Relaxed surfaces of HfVS4 (P2/m)

Miller indices refer to the conventional cell with roughly a = 6.0 Å, b = 3.5 Å, c = 5.8 Å, beta = 90.3°. A slab's termination, or an adsorbate's site, needn't be the most stable one. Unless it was free, the lattice is the bulk crystal's, which may come from another functional.

A (001) slab (2 Hf, 8 S and 2 V atoms, net moment 2 μB), relaxed in r2SCAN+rVV10:
12
Lattice="3.4627 0 0 0 6.0013 0 0 0 23.6916" pbc="T T F"
S 1.731 1.086 7.487
S 0 3.91 7.557
Hf 0 0.01 8.935
V 1.731 3.022 8.975
S 0 2.104 10.348
S 1.731 4.944 10.416
S 1.731 1.089 13.275
S 0 3.928 13.344
V 1.731 3.011 14.717
Hf 0 0.021 14.756
S 0 2.122 16.135
S 1.731 4.946 16.205
